MgSbTe2Br (C2/m)

MgSbTe2Br was built from MgSbSe2I (C2/m; itself a constructed crystal) by replacing Se by Te, then replacing I by Br.

r2SCAN: meta-GGA DFT (VASP), gave the structure
G0W0@r2SCAN: many-body GW (VASP), at the r2SCAN geometry
PBEsol: plane-wave DFT (VASP), relaxed for itself

Computing times, on virtual CPUs of a shared Intel Xeon server
Method | k-points | One run
r2SCAN (VASP) | 6×6×3 | not given
PBEsol (VASP) | 6×6×3 | not given
GLLB-SC (GPAW) | 6×6×3 | 4.6 min on 2 CPUs
mBEEF (VASP) | 6×6×3 | not given
DSH (VASP) | 4×4×2 | not given
HSE06 (VASP) | 4×4×2 | not given
G0W0@r2SCAN (VASP) | 4×4×1 | not given
evGW@r2SCAN (VASP) | 4×4×1 | not given
One run is the wall time to compute the 10-atom cell from scratch, at fixed geometry with those k-points, plus any analysis of its bands, orbitals and charges, which differs between methods. One run of DSH (VASP) leaves out the run for its permittivity.

The G0W0@r2SCAN k-mesh misses a band edge, which was reached by a step of 0.18 eV along the r2SCAN bands. Spin-orbit coupling is left out of the properties listed below, though the crystal holds Sb and Te. The formation energy's elemental references include the Br2 molecule.

The crystal is monoclinic (C2/m). Its primitive cell in POSCAR format:
MgSbTe2Br
1.0
7.163 -2.077 0.3245
7.163 2.077 0.3245
0.1747 0 10.8222
Mg Te Sb Br
2 4 2 2
Direct
0 0 0
0 0 0.5
0.0828 0.0828 0.7485
0.9172 0.9172 0.2515
0.3635 0.3635 0.9418
0.6365 0.6365 0.0582
0.2854 0.2854 0.1875
0.7146 0.7146 0.8125
0.3902 0.3902 0.5829
0.6098 0.6098 0.4171

Property | r2SCAN | G0W0@r2SCAN | PBEsol
Band gap (eV) | 1.52 | 2.08 | 1.17
Formation energy (eV/atom) | −0.759 | n/a | −0.647
Volume per atom (Å³) | 32.18 | n/a | 30.56
Mean static permittivity | n/a | n/a | 25.8
Bulk modulus (GPa) | 22 | n/a | 26
Harmonic-mean electron mass (m_e) | n/a | n/a | 0.210

In r2SCAN the gap is indirect; the valence edge is mainly Te p. evGW@r2SCAN tends to overestimate gaps. The self-consistent evGW@r2SCAN in the program VASP gives a band gap of 2.21 eV.

At 0 K, PBEsol finds no imaginary vibration at the zone centre.